Relaxed point defects in SrAl2Sb2O7 (R-3)

Each is one defect in a periodic cell, named by the atoms that it adds and removes. Nearby atoms may have rearranged, and its site needn't be the most stable one. Unless it was free, the lattice is the bulk crystal's, which may come from another functional.

One O vacancy (Al8O27Sb8Sr4, charge +2), loosely relaxed in r2SCAN:
47
Lattice="-5.3807 -3.1065 7.6925 0 6.2131 7.6925 -5.3807 3.1065 -7.6925" pbc="T T T"
O -2.75 1.53 -3.71
Sb -5.22 3.193 -2.62
Al -8.124 1.798 -2.347
Al -5.475 6.364 -2.292
Al -2.723 1.508 -1.964
O -6.48 1.97 -1.752
O -5.827 4.773 -1.606
O -3.748 2.844 -1.386
Sr -7.878 4.601 -0.072
Sr -3.026 5.049 -0.099
Sr -5.508 0.176 0.001
O -1.896 0.011 1.364
O -7.529 -0.196 1.55
O -9.617 1.762 1.544
O -6.815 2.525 1.495
O -4.254 7.235 1.512
O -7.042 6.388 1.618
O -4.803 4.49 1.661
O -4.219 1.551 1.955
Al -5.29 2.928 2.332
Sb -7.945 1.376 2.6
Sb -5.378 6.09 2.647
Sb -2.574 1.072 2.869
O -2.823 -0.908 3.576
O -0.313 3.239 3.671
O -5.579 3.066 4.024
Sb -7.951 4.763 4.939
Sb -2.862 4.674 5.162
Sb -5.585 0.066 5.268
Al -5.474 3.098 5.759
O -8.659 6.401 5.768
O -9.207 3.609 5.909
O -3.796 -0.116 6.095
O -1.15 4.459 6.119
O -3.782 3.295 6.226
O -6.522 4.456 6.252
O -3.419 6.196 6.269
O -6.465 -1.32 6.354
O -6.159 1.581 6.375
Sr -10.544 6.111 7.573
O -4.323 4.431 9.046
O -4.598 1.578 9.14
O -6.992 3.215 9.351
Al -2.659 4.692 9.531
Al -4.951 0.075 9.862
Al -8.063 4.492 9.955
Sb -5.246 3.135 10.206

One O vacancy (Al8O27Sb8Sr4, charge +1, atomic moments summing to 0.5 μB), loosely relaxed in r2SCAN:
47
Lattice="-5.3807 -3.1065 7.6925 0 6.2131 7.6925 -5.3807 3.1065 -7.6925" pbc="T T T"
Sb -5.344 3.147 -2.56
Al -8.052 1.624 -2.199
Al -5.46 6.278 -2.112
Al -2.708 1.579 -1.995
O -6.416 1.845 -1.562
O -3.734 2.92 -1.456
O -5.995 4.703 -1.536
O -2.023 -0.056 1.393
O -4.219 1.799 1.511
O -6.948 2.769 1.474
O -4.73 4.642 1.541
O -7.48 -0.043 1.575
O -9.695 1.756 1.575
O -7.02 6.401 1.556
O -4.319 7.47 1.623
Al -5.314 3.074 2.105
Sb -2.52 1.513 2.425
Sb -7.988 1.539 2.594
Sb -5.387 6.155 2.621
O -2.651 -1.376 3.772
O -5.388 3.056 3.822
O -0.077 3.197 3.857
O -8.004 -1.521 3.969
Sb -8.08 4.681 5.041
Sb -2.773 4.712 5.145
Sb -5.44 -0.052 5.186
Al -5.406 3.077 5.544
O -8.639 6.263 6.043
O -9.197 3.488 6.142
O -6.485 4.358 6.135
O -3.745 -0.248 6.17
O -6.032 1.546 6.162
O -3.777 3.365 6.163
O -1.123 4.452 6.18
O -3.385 6.243 6.209
O -6.46 -1.273 6.362
Sr -8.149 1.803 7.6
Sr -2.695 1.545 7.666
Sr -10.623 6.119 7.659
Sr -5.458 6.188 7.674
O -4.942 1.481 9.131
O -4.317 4.338 9.169
O -7.047 3.353 9.302
Al -2.671 4.638 9.75
Al -5.273 -0.048 9.882
Al -8.071 4.644 9.945
Sb -5.363 3.074 10.248

One Al vacancy (Al7O28Sb8Sr4, charge -3), loosely relaxed in r2SCAN:
47
Lattice="-5.3807 -3.1065 7.6925 0 6.2131 7.6925 -5.3807 3.1065 -7.6925" pbc="T T T"
Sb -5.385 3.113 -2.901
Al -8.188 1.622 -2.217
Al -2.691 1.457 -2.118
Al -5.278 6.289 -2.108
O -5.97 4.683 -1.884
O -6.474 1.882 -1.843
O -3.797 2.816 -1.805
Sr -7.691 4.548 0.014
Sr -5.522 0.455 0.086
Sr -2.931 4.263 0.097
O -5.12 4.929 0.892
O -7.05 2.473 1.045
O -3.966 1.979 1.125
O -7.21 6.547 1.516
O -1.983 0.047 1.649
O -4.446 7.604 1.626
O -7.484 -0.144 1.67
O -9.724 1.797 1.676
O -1.51 3.009 1.746
Sb -5.494 6.063 2.347
Sb -7.896 1.604 2.484
Sb -2.761 1.689 2.549
O -10.455 3.447 3.901
O -2.713 7.403 3.872
O -5.054 2.231 4.389
Sb -5.508 0.242 5.131
Sb -7.978 4.658 5.182
Sb -2.776 4.556 5.337
Al -5.333 2.941 5.963
O -3.783 -0.155 6.092
O -6.286 4.423 6.152
O -8.591 6.255 6.2
O -6.518 -1.296 6.281
O -9.036 3.396 6.259
O -1.023 4.382 6.255
O -3.335 6.174 6.293
O -6.139 1.48 6.568
O -3.698 3.328 6.55
Sr -5.401 -2.98 7.77
O -4.595 1.65 9.207
O -7.113 3.256 9.163
O -4.479 4.632 9.159
Al -2.812 4.773 9.765
Al -5.222 0.13 9.887
Al -8.147 4.526 9.858
Sb -5.4 3.191 10.169
O -2.975 4.626 11.472

One interstitial O atom (Al8O29Sb8Sr4, charge -2), loosely relaxed in r2SCAN:
49
Lattice="-5.3807 -3.1065 7.6925 0 6.2131 7.6925 -5.3807 3.1065 -7.6925" pbc="T T T"
Sb -5.51 3.093 -2.675
Al -2.745 1.505 -2.206
Al -8.129 1.544 -2.107
Al -5.348 6.228 -2.046
O -3.823 2.823 -1.742
O -6.02 4.656 -1.599
O -6.486 1.831 -1.512
Sr -2.782 4.372 0.029
Sr -8.023 4.593 0.044
Sr -10.711 0.108 0.106
Sr -5.361 0.156 0.211
O -3.976 2.312 1.177
O -7.609 -0.147 1.352
O -2.22 -0.001 1.473
O -4.966 4.664 1.456
O -9.591 1.746 1.613
O -1.41 2.797 1.59
O -7.094 2.951 1.59
O -7.164 6.459 1.569
O -4.452 7.475 1.568
Al -5.381 2.984 2.192
Sb -2.695 1.632 2.478
Sb -7.78 1.391 2.622
Sb -5.499 6.134 2.586
O -5.66 1.185 2.671
O -2.699 -1.485 3.865
O -10.61 3.204 3.932
O -5.153 3.562 3.871
Sb -5.419 -0.11 5.045
Sb -2.675 4.599 5.15
Sb -8.044 4.577 5.216
Al -5.333 3.154 5.55
O -6.003 1.562 5.918
O -8.732 6.189 6.125
O -3.366 6.179 6.106
O -3.789 -0.279 6.208
O -3.699 3.308 6.223
O -1.027 4.408 6.246
O -6.579 -1.239 6.251
O -9.1 3.324 6.308
O -6.4 4.389 6.271
O -4.705 1.542 9.243
O -7.115 3.191 9.184
O -4.444 4.406 9.269
Al -8.145 4.543 9.73
Al -2.789 4.671 9.838
Al -5.168 -0.046 9.905
Sb -5.467 3.043 10.262
O -7.985 4.529 11.46

One interstitial O atom (Al8O29Sb8Sr4, charge -1, atomic moments summing to 0.7 μB), loosely relaxed in r2SCAN:
49
Lattice="-5.3807 -3.1065 7.6925 0 6.2131 7.6925 -5.3807 3.1065 -7.6925" pbc="T T T"
Sb -5.525 3.072 -2.643
Al -2.707 1.572 -2.306
Al -8.116 1.52 -2.036
Al -5.363 6.19 -1.997
O -3.801 2.843 -1.751
O -6.452 1.768 -1.479
O -6.042 4.622 -1.547
Sr -2.777 4.37 0.042
Sr -5.248 0.053 0.079
Sr -0.019 0.062 0.069
O -7.62 -0.143 1.149
O -4.022 2.238 1.246
O -2.235 -0.021 1.488
O -7.121 3.01 1.541
O -4.948 4.668 1.463
O -4.44 7.48 1.539
O -1.392 2.745 1.566
O -9.616 1.686 1.725
O -7.144 6.461 1.654
Al -5.4 3.016 2.178
Sb -7.752 1.361 2.389
Sb -2.67 1.612 2.501
O -5.793 1.18 2.65
Sb -5.446 6.146 2.608
O -7.909 -1.416 3.664
O -2.71 -1.425 3.935
O -5.179 3.518 3.866
O -10.652 3.162 3.979
Sb -5.334 -0.083 5.134
Sb -2.649 4.584 5.105
Sb -8.08 4.562 5.211
Al -5.357 3.171 5.555
O -5.991 1.576 5.989
O -3.33 6.226 5.95
O -8.782 6.163 6.108
O -6.547 -1.247 6.201
O -3.728 3.387 6.224
O -9.103 3.294 6.322
O -6.422 4.412 6.257
O -1.051 4.38 6.266
O -3.771 -0.333 6.362
Sr -2.682 1.61 7.744
O -7.107 3.19 9.192
O -4.71 1.524 9.305
O -4.427 4.386 9.312
Al -8.125 4.572 9.639
Al -2.781 4.668 9.912
Al -5.19 -0.048 9.961
Sb -5.476 3.047 10.295

One interstitial Sr atom (Al8O28Sb8Sr5, charge +2), relaxed in r2SCAN:
49
Lattice="-5.3807 -3.1065 7.6925 0 6.2131 7.6925 -5.3807 3.1065 -7.6925" pbc="T T T"
Sb -5.285 3.116 -2.702
Al -5.424 6.214 -2.266
Al -2.543 1.545 -2.125
Al -8.11 1.709 -2.093
O -6.383 1.788 -1.761
O -3.665 2.825 -1.648
O -5.851 4.635 -1.599
Sr -2.961 4.785 0.005
Sr -7.88 4.903 0.019
Sr -5.349 9.043 0.028
O -9.875 1.713 1.42
O -1.689 3.044 1.387
O -7.442 0.008 1.505
O -2.068 0.077 1.515
O -4.39 1.801 1.467
O -7.11 2.885 1.479
O -4.877 4.652 1.755
O -6.985 6.593 1.797
O -4.259 7.448 1.78
Al -5.486 3.054 2.14
Sb -2.622 1.716 2.449
Sb -8.238 1.608 2.461
Sb -5.364 6.215 2.827
Sr -5.382 0.023 2.963
O -5.562 2.547 3.827
O -7.482 -1.392 3.867
O -3.077 -1.097 3.895
Sb -2.755 4.58 4.97
Sb -8.201 4.767 4.962
Al -5.52 3.008 5.528
Sb -5.371 0.004 5.886
O -6.491 4.439 5.86
O -3.323 6.214 5.89
O -3.874 3.392 6.047
O -9.223 3.534 6.094
O -1.195 4.261 6.118
O -8.675 6.312 6.066
O -6.482 -1.419 6.61
O -3.585 -0.214 6.628
O -6.082 1.681 6.58
Sr -5.383 6.163 7.274
O -4.632 1.506 9.109
O -6.977 3.348 9.194
O -4.318 4.451 9.219
Al -5.404 0.017 9.659
Al -7.962 4.641 9.877
Al -2.691 4.798 9.906
Sb -5.316 2.974 10.177
O -5.444 0.028 11.397

One interstitial Al atom (Al9O28Sb8Sr4, charge +3), loosely relaxed in r2SCAN:
49
Lattice="-5.3807 -3.1065 7.6925 0 6.2131 7.6925 -5.3807 3.1065 -7.6925" pbc="T T T"
Sb -5.406 3.2 -2.65
Al -8.085 1.554 -2.373
Al -2.774 1.495 -2.062
Al -5.384 6.304 -2.069
O -6.496 1.901 -1.69
O -3.825 2.808 -1.558
O -5.912 4.718 -1.5
Sr -10.561 0.087 -0.066
Sr -5.553 0.133 -0.06
Sr -8.083 4.437 -0.069
O -2.007 0.036 1.366
O -7.018 6.387 1.373
O -7.554 -0.082 1.589
O -4.28 1.725 1.597
O -9.719 1.932 1.589
O -6.894 2.798 1.58
O -4.409 7.506 1.563
O -1.822 3.237 1.85
O -4.331 4.626 1.866
Al -5.268 3.044 2.224
Sb -2.67 1.37 2.619
Sb -8.054 1.551 2.606
Al -2.673 4.653 2.554
Sb -5.517 6.309 2.613
O -5.164 3.125 3.927
O -0.109 3.329 3.909
O -2.801 7.556 3.915
Sb -5.482 -0.069 5.056
Sb -7.972 4.613 5.056
Sb -2.696 4.647 5.323
Al -5.308 3.063 5.642
O -3.8 -0.351 6.001
O -8.579 6.214 5.99
O -5.936 1.501 6.138
O -9.105 3.435 6.14
O -6.528 -1.264 6.224
O -3.653 3.27 6.244
O -6.413 4.314 6.226
O -1.022 4.511 6.24
O -3.41 6.169 6.237
Sr -8.085 1.541 7.252
O -4.388 4.446 9.041
O -4.718 1.63 9.256
Al -2.68 4.66 9.526
O -7.255 2.996 9.551
Al -5.364 0.123 9.899
Al -8.162 4.596 9.905
Sb -5.204 3.197 10.294
O -2.703 4.674 11.274

One interstitial Al atom (Al9O28Sb8Sr4, charge +2, atomic moments summing to 0.5 μB), loosely relaxed in r2SCAN:
49
Lattice="-5.3807 -3.1065 7.6925 0 6.2131 7.6925 -5.3807 3.1065 -7.6925" pbc="T T T"
Sb -5.417 3.169 -2.646
Al -8.073 1.401 -2.289
Al -5.428 6.272 -2.106
Al -2.795 1.562 -2.024
O -6.458 1.801 -1.71
O -6.05 4.701 -1.579
O -3.849 2.873 -1.502
Sr -10.69 0.116 0.024
Sr -5.522 0.058 -0.02
O -6.98 6.387 1.351
O -4.314 1.727 1.544
O -6.899 2.88 1.49
O -7.524 -0.006 1.625
O -2.01 -0.049 1.619
O -9.718 1.986 1.563
O -1.706 3.507 1.623
O -4.39 7.562 1.559
O -4.305 4.676 1.783
Al -5.25 3.097 2.103
Al -2.627 4.692 2.451
Sb -8.043 1.664 2.57
Sb -5.468 6.307 2.58
Sb -2.92 1.223 2.85
O -8.164 7.389 3.677
O -5.219 3.206 3.815
O -2.909 7.706 3.955
Sb -5.398 -0.166 4.975
Sb -8.019 4.555 5.099
Sb -2.672 4.715 5.257
Al -5.283 3.06 5.52
O -3.779 -0.473 6.024
O -5.786 1.458 6.002
O -9.147 3.319 6.129
O -3.653 3.328 6.148
O -6.531 -1.238 6.217
O -6.445 4.177 6.242
O -1.027 4.509 6.22
O -8.563 6.102 6.167
O -3.368 6.203 6.26
Sr -7.881 1.535 7.208
Sr -2.769 1.376 7.586
O -4.392 4.456 9.133
O -4.604 1.688 9.329
O -7.24 3.126 9.618
Al -2.686 4.574 9.641
Al -5.399 0.177 9.853
Al -8.161 4.684 9.945
Sb -5.179 3.198 10.404
O -5.505 0.276 11.57

One interstitial Sb atom (Al8O28Sb9Sr4, charge +3), loosely relaxed in r2SCAN:
49
Lattice="-5.3807 -3.1065 7.6925 0 6.2131 7.6925 -5.3807 3.1065 -7.6925" pbc="T T T"
Sb -5.475 3.209 -2.741
Al -8.079 1.547 -2.307
Al -2.818 1.433 -2.135
Al -5.415 6.376 -2.13
O -3.767 2.878 -1.84
O -5.952 4.766 -1.653
O -6.507 1.985 -1.618
Sr -5.668 0.109 0
Sr -10.521 0.201 0.002
Sr -8.014 4.348 0
O -1.939 -0.037 1.38
O -7.126 6.358 1.382
O -4.296 1.721 1.531
O -4.415 7.526 1.511
O -1.724 2.993 1.599
O -4.614 4.658 1.584
O -7.567 -0.058 1.788
O -9.702 1.929 1.787
O -6.917 2.783 1.78
Al -5.234 3.053 2.187
Sb -2.642 1.369 2.516
Sb -5.545 6.27 2.503
Sb -8.061 1.553 2.809
Sb -2.682 4.657 3.005
O -4.717 3.259 3.864
O -0.446 3.614 3.862
O -2.883 7.116 3.858
Sb -5.44 -0.133 4.96
Sb -7.934 4.666 4.961
Al -5.217 3.054 5.563
Sb -2.686 4.653 5.839
O -5.999 1.515 5.856
O -9.073 3.356 5.87
O -6.547 -1.315 6.062
O -3.859 -0.414 6.077
O -6.348 4.316 6.056
O -8.49 6.18 6.068
O -3.411 6.294 6.549
O -3.748 3.209 6.553
O -0.904 4.464 6.554
Sr -8.067 1.54 7.241
O -4.37 4.548 9.06
O -4.719 1.62 9.205
O -7.101 3.217 9.276
Al -2.687 4.658 9.599
Al -5.396 0.148 9.879
Al -8.18 4.562 9.873
Sb -5.236 3.232 10.188
O -2.701 4.667 11.347

One interstitial Sb atom (Al8O28Sb9Sr4, charge +4, atomic moments summing to 0.8 μB), loosely relaxed in r2SCAN:
49
Lattice="-5.3807 -3.1065 7.6925 0 6.2131 7.6925 -5.3807 3.1065 -7.6925" pbc="T T T"
Sb -5.48 3.24 -2.74
Al -8.087 1.55 -2.357
Al -2.838 1.447 -2.137
Al -5.379 6.375 -2.12
O -3.81 2.859 -1.793
O -6.539 2.019 -1.647
O -5.933 4.782 -1.615
Sr -10.473 0.225 -0.033
Sr -5.708 0.155 -0.027
Sr -8.018 4.286 -0.029
O -1.941 -0.006 1.347
O -7.1 6.361 1.346
O -4.266 1.713 1.53
O -4.446 7.522 1.51
O -7.587 -0.079 1.742
O -9.699 1.966 1.739
O -6.88 2.768 1.731
O -1.78 3.171 1.688
O -4.422 4.64 1.711
Al -5.214 3.023 2.218
Sb -2.645 1.349 2.544
Sb -5.571 6.311 2.54
Sb -8.054 1.554 2.761
Sb -2.668 4.673 2.892
O -4.785 3.19 3.901
O -0.364 3.607 3.882
O -2.917 7.161 3.864
Sb -5.479 -0.14 4.971
Sb -7.904 4.648 4.982
Al -5.247 3.023 5.592
O -5.992 1.481 5.942
O -9.056 3.388 5.939
Sb -2.693 4.635 5.862
O -8.454 6.189 6.044
O -6.576 -1.323 6.086
O -3.883 -0.452 6.052
O -6.339 4.3 6.113
O -3.712 3.166 6.507
O -0.904 4.508 6.498
O -3.461 6.262 6.484
Sr -8.089 1.521 7.197
O -4.38 4.535 9.018
O -4.687 1.658 9.217
O -7.209 3.065 9.371
Al -2.682 4.668 9.543
Al -5.367 0.188 9.896
Al -8.213 4.56 9.881
Sb -5.188 3.247 10.225
O -2.712 4.666 11.291

One interstitial Sb atom (Al8O28Sb9Sr4, charge +2, atomic moments summing to 0.6 μB), loosely relaxed in r2SCAN:
49
Lattice="-5.3807 -3.1065 7.6925 0 6.2131 7.6925 -5.3807 3.1065 -7.6925" pbc="T T T"
O -7.939 1.61 -3.976
Sb -5.359 3.18 -2.648
Al -8.01 1.604 -2.255
Al -5.531 6.377 -2.215
Al -2.753 1.601 -2.012
O -6.038 4.781 -1.721
O -3.711 3.021 -1.59
O -6.429 1.962 -1.548
Sr -10.452 0.078 0.036
Sr -7.977 4.443 -0.009
O -1.874 -0.116 1.341
O -1.646 2.842 1.423
O -4.333 1.606 1.534
O -4.737 4.514 1.454
O -7.012 6.298 1.471
O -4.272 7.323 1.463
O -6.971 2.737 1.635
O -7.673 0.008 1.693
O -9.718 1.877 1.76
Al -5.298 2.964 2.133
Sb -2.63 1.303 2.442
Sb -5.375 6.082 2.512
Sb -8.06 1.573 2.769
Sb -2.499 4.242 3.06
O -0.565 3.526 3.736
O -5.143 3.114 3.861
O -2.804 7.552 3.958
Sb -7.984 4.732 4.903
Sb -5.438 -0.118 5.087
Al -5.364 3.024 5.58
O -9.204 3.453 5.761
Sb -2.81 4.772 5.775
O -3.779 -0.344 6.114
O -6.016 1.473 6.082
O -6.501 4.271 6.092
O -8.496 6.23 6.053
O -6.448 -1.381 6.193
O -1.023 4.479 6.441
O -3.846 3.312 6.479
O -3.482 6.4 6.519
Sr -8.135 1.874 7.404
Sr -5.72 6.184 7.76
O -6.885 3.606 9.112
O -4.228 4.514 9.124
O -4.728 1.625 9.169
Al -5.386 0.111 9.719
Al -2.561 4.594 9.68
Al -8.106 4.603 9.93
Sb -5.265 3.249 10.183

O in place of one Sr atom (Al8O29Sb8Sr3, charge -2), loosely relaxed in r2SCAN:
48
Lattice="-5.3807 -3.1065 7.6925 0 6.2131 7.6925 -5.3807 3.1065 -7.6925" pbc="T T T"
O -2.814 1.584 -3.886
Sb -5.411 3.319 -2.548
Al -2.778 1.587 -2.157
Al -8.06 1.559 -2.12
Al -5.301 6.414 -1.972
O -6.441 1.992 -1.547
O -3.789 2.906 -1.543
O -5.908 4.808 -1.385
Sr -5.51 0.036 -0.05
O -4.296 7.348 1.432
O -4.345 1.775 1.483
O -7.011 2.841 1.528
O -4.741 4.615 1.535
O -7.44 0.016 1.589
O -2.158 -0.023 1.563
O -1.666 2.884 1.61
O -7.068 6.372 1.589
O -9.671 1.916 1.771
Al -5.361 3.077 2.088
Sb -5.354 6.195 2.541
Sb -2.707 1.512 2.571
Sb -8.015 1.563 2.663
O -5.347 3.061 3.807
O -0.208 3.216 4
Sb -5.408 -0.055 5.123
Sb -7.999 4.668 5.122
Sb -2.742 4.696 5.104
Al -5.349 3.051 5.519
O -0.159 5.104 6.045
O -8.931 3.207 6.072
O -3.716 3.316 6.096
O -6.322 4.371 6.109
O -3.452 6.243 6.078
O -6.576 -1.164 6.155
O -3.748 -0.27 6.162
O -5.936 1.539 6.163
O -8.31 6.194 6.25
O -1.365 4.268 6.48
Sr -8.019 1.513 7.696
Sr -2.732 1.518 7.724
O -7.016 3.401 9.21
O -4.326 4.377 9.155
O -4.811 1.568 9.322
Al -2.688 4.632 9.805
Al -8.123 4.675 9.768
Al -5.423 0.026 9.972
Sb -5.39 3.178 10.287
O -2.774 4.602 11.54

O in place of one Al atom (Al7O29Sb8Sr4, charge -1), loosely relaxed in r2SCAN:
48
Lattice="-5.3807 -3.1065 7.6925 0 6.2131 7.6925 -5.3807 3.1065 -7.6925" pbc="T T T"
Sb -5.349 3.03 -2.587
Al -2.606 1.656 -2.077
Al -5.464 6.176 -2.146
Al -8.091 1.614 -1.943
O -6.09 4.602 -1.677
O -6.37 1.705 -1.552
O -3.695 2.933 -1.508
Sr -5.299 9.18 0.22
O -7.018 3.028 1.036
O -5.111 4.575 1.074
O -5.508 3.202 1.176
O -7.48 0.005 1.501
O -1.622 2.737 1.488
O -4.265 7.247 1.567
O -4.28 1.127 1.709
O -9.562 1.84 1.686
O -1.779 -0.155 1.835
O -7.027 6.246 1.958
Sb -7.747 1.699 2.453
Sb -2.676 1.458 2.638
Sb -5.321 5.755 2.791
O -5.852 3.919 3.728
O -7.951 -1.443 3.891
O -2.911 -1.523 4.031
Sb -5.271 -0.005 5.074
Sb -2.644 4.791 5.063
Sb -8.211 4.749 5.21
Al -5.546 3.326 5.335
O -6.002 1.681 5.821
O -3.889 3.537 5.908
O -6.351 -1.189 6.226
O -9.226 3.35 6.175
O -3.206 6.298 6.182
O -3.693 -0.106 6.271
O -6.63 4.345 6.308
O -1.185 4.259 6.29
O -8.735 6.288 6.347
Sr -7.902 1.664 7.622
Sr -2.763 1.953 7.61
Sr -5.319 6.078 7.72
O -4.836 1.511 9.125
O -4.105 4.218 9.159
O -6.929 3.411 9.265
Al -5.377 -0.029 9.815
Al -8.071 4.647 9.861
Al -2.586 4.581 10.036
Sb -5.277 3.064 10.251
O -5.461 0.185 11.531

O in place of one Al atom (Al7O29Sb8Sr4, charge -3), loosely relaxed in r2SCAN:
48
Lattice="-5.3807 -3.1065 7.6925 0 6.2131 7.6925 -5.3807 3.1065 -7.6925" pbc="T T T"
Sb -5.489 3 -2.823
Al -2.684 1.445 -2.28
Al -5.281 6.217 -2.107
Al -8.159 1.528 -2.046
O -3.797 2.764 -1.876
O -5.993 4.606 -1.843
O -6.471 1.799 -1.6
Sr -5.294 0.183 0.014
Sr -2.911 4.279 0.01
Sr -7.655 4.663 0.133
Sr -5.427 9.222 0.081
O -5.022 4.924 0.94
O -3.938 1.954 0.962
O -6.903 2.535 1.289
O -7.441 -0.118 1.388
O -2.033 0.006 1.622
O -9.652 1.709 1.645
O -1.454 2.899 1.641
O -7.144 6.54 1.671
O -4.385 7.588 1.653
Sb -2.787 1.679 2.431
O -7.42 3.539 2.35
Sb -5.399 6.005 2.434
Sb -7.935 1.43 2.575
O -2.854 -1.444 3.941
O -10.432 3.277 3.877
O -4.631 3.701 4.321
Sb -2.773 4.4 5.099
Sb -5.387 0.017 5.183
Sb -7.956 4.583 5.248
Al -5.212 3.203 5.881
O -3.355 6.125 5.959
O -6.003 1.631 6.099
O -6.53 -1.23 6.212
O -9.007 3.257 6.238
O -8.714 6.161 6.195
O -3.809 -0.305 6.316
O -0.949 4.312 6.291
O -6.375 4.433 6.411
O -3.585 3.329 6.597
O -4.686 1.583 9.138
O -7.089 3.183 9.145
O -4.441 4.548 9.316
Al -8.054 4.563 9.702
Al -5.174 0.035 9.858
Al -2.769 4.734 9.912
Sb -5.425 3.063 10.202
O -7.787 4.582 11.413

O in place of one Al atom (Al7O29Sb8Sr4, charge -2, atomic moments summing to 0.7 μB), loosely relaxed in r2SCAN:
48
Lattice="-5.3807 -3.1065 7.6925 0 6.2131 7.6925 -5.3807 3.1065 -7.6925" pbc="T T T"
Sr -5.361 3.135 -7.576
Sb -5.535 3.004 -2.834
Al -2.699 1.467 -2.286
Al -8.16 1.515 -2.07
Al -5.272 6.182 -2.118
O -3.825 2.774 -1.913
O -6.042 4.616 -1.852
O -6.495 1.826 -1.575
Sr -5.381 0.204 0.049
Sr -2.936 4.262 -0.009
Sr -7.667 4.507 0.224
O -3.928 1.938 0.901
O -5.08 4.909 0.879
O -7.507 -0.123 1.426
O -6.801 2.494 1.514
O -2.006 0.005 1.606
O -1.467 2.912 1.622
O -7.176 6.525 1.618
O -4.416 7.566 1.61
O -9.628 1.776 1.653
Sb -2.797 1.671 2.386
Sb -5.438 5.992 2.383
O -7.325 3.536 2.571
Sb -7.974 1.392 2.651
O -2.838 -1.451 3.918
O -10.52 3.328 3.878
O -4.362 3.753 4.332
Sb -5.367 -0.023 5.113
Sb -7.989 4.593 5.172
Sb -2.735 4.416 5.352
Al -5.171 3.199 5.853
O -5.961 1.646 5.952
O -3.308 6.143 6.048
O -6.541 -1.203 6.18
O -9.008 3.252 6.198
O -8.703 6.149 6.186
O -3.829 -0.337 6.3
O -0.946 4.332 6.275
O -6.344 4.445 6.259
O -3.606 3.316 6.715
O -4.675 1.595 9.131
O -7.081 3.202 9.086
O -4.446 4.586 9.301
Al -8.092 4.528 9.693
Al -5.201 0.067 9.858
Al -2.764 4.738 9.884
Sb -5.427 3.093 10.17
O -7.841 4.474 11.408

O in place of one Sb atom (Al8O29Sb7Sr4, charge +1), loosely relaxed in r2SCAN:
48
Lattice="-5.3807 -3.1065 7.6925 0 6.2131 7.6925 -5.3807 3.1065 -7.6925" pbc="T T T"
O -7.864 1.633 -3.874
O -2.84 1.682 -3.896
O -5.404 5.966 -3.877
Al -2.871 1.531 -2.211
Al -8.005 1.721 -2.19
Al -5.264 6.051 -2.193
O -5.391 3.098 -1.992
O -6.286 2.071 -1.419
O -4.038 2.828 -1.433
O -5.816 4.384 -1.415
O -2.116 -0.007 1.435
O -9.703 1.824 1.426
O -4.323 7.515 1.425
O -7.435 0.036 1.496
O -4.361 1.783 1.502
O -1.677 2.842 1.511
O -7.033 2.895 1.487
O -4.732 4.66 1.487
O -7.003 6.435 1.51
Al -5.377 3.117 2.072
Sb -2.711 1.521 2.539
Sb -8.077 1.587 2.524
Sb -5.331 6.219 2.528
O -5.38 3.132 3.799
Sb -5.494 0.019 5.108
Sb -2.638 4.549 5.101
Sb -8.014 4.746 5.111
Al -5.381 3.12 5.513
O -3.79 -0.217 6.104
O -6.01 1.593 6.136
O -3.743 3.326 6.143
O -9.055 3.377 6.11
O -6.385 4.432 6.14
O -3.277 6.146 6.091
O -6.682 -1.144 6.184
O -1.029 4.119 6.172
O -8.454 6.357 6.179
Sr -7.99 1.634 7.756
Sr -2.824 1.567 7.767
Sr -5.304 6.101 7.761
O -4.841 1.537 9.304
O -7.004 3.416 9.274
O -4.294 4.349 9.293
Al -5.411 -0.065 9.8
Al -2.623 4.65 9.801
Al -8.092 4.723 9.776
Sb -5.388 3.108 10.341
Sr -5.392 3.111 15.328

O in place of one Sb atom (Al8O29Sb7Sr4, charge -1), loosely relaxed in r2SCAN:
48
Lattice="-5.3807 -3.1065 7.6925 0 6.2131 7.6925 -5.3807 3.1065 -7.6925" pbc="T T T"
O -7.857 1.574 -3.866
Al -2.84 1.367 -2.193
Al -7.988 1.605 -2.166
O -5.293 2.487 -2.205
Al -5.383 6.395 -2.221
O -6.361 1.855 -1.364
O -4.082 2.493 -1.414
Sr -8.017 4.575 -0.046
Sr -2.686 4.592 0.032
O -7.415 -0.004 1.5
O -2.075 -0.001 1.475
O -9.633 1.829 1.494
O -6.994 6.464 1.491
O -4.325 7.532 1.518
O -4.26 1.826 1.61
O -1.569 2.84 1.63
O -6.966 2.853 1.625
O -4.756 4.65 1.554
Al -5.32 3.102 2.219
Sb -8.03 1.521 2.597
Sb -2.612 1.503 2.641
Sb -5.365 6.235 2.578
O -8.052 -1.471 3.818
O -10.36 3.267 3.784
O -5.314 3.086 3.944
Sb -5.522 -0.064 5.145
Sb -2.562 4.267 5.203
Sb -8.067 4.628 5.18
Al -5.391 3.087 5.672
O -1.441 2.387 5.79
O -0.77 4.865 5.902
O -3.334 5.997 6.008
O -3.817 -0.343 6.125
O -6.065 1.519 6.157
O -9.149 3.325 6.235
O -8.572 6.263 6.158
O -6.684 -1.206 6.251
O -6.461 4.358 6.26
O -3.847 3.363 6.443
Sr -5.34 -3.006 7.653
Sr -5.218 6.137 7.678
O -4.801 1.59 9.102
O -7.033 3.331 9.239
O -4.318 4.444 9.329
Al -5.272 0.029 9.794
Al -8.05 4.672 9.791
Al -2.634 4.657 9.807
Sb -5.367 3.07 10.267
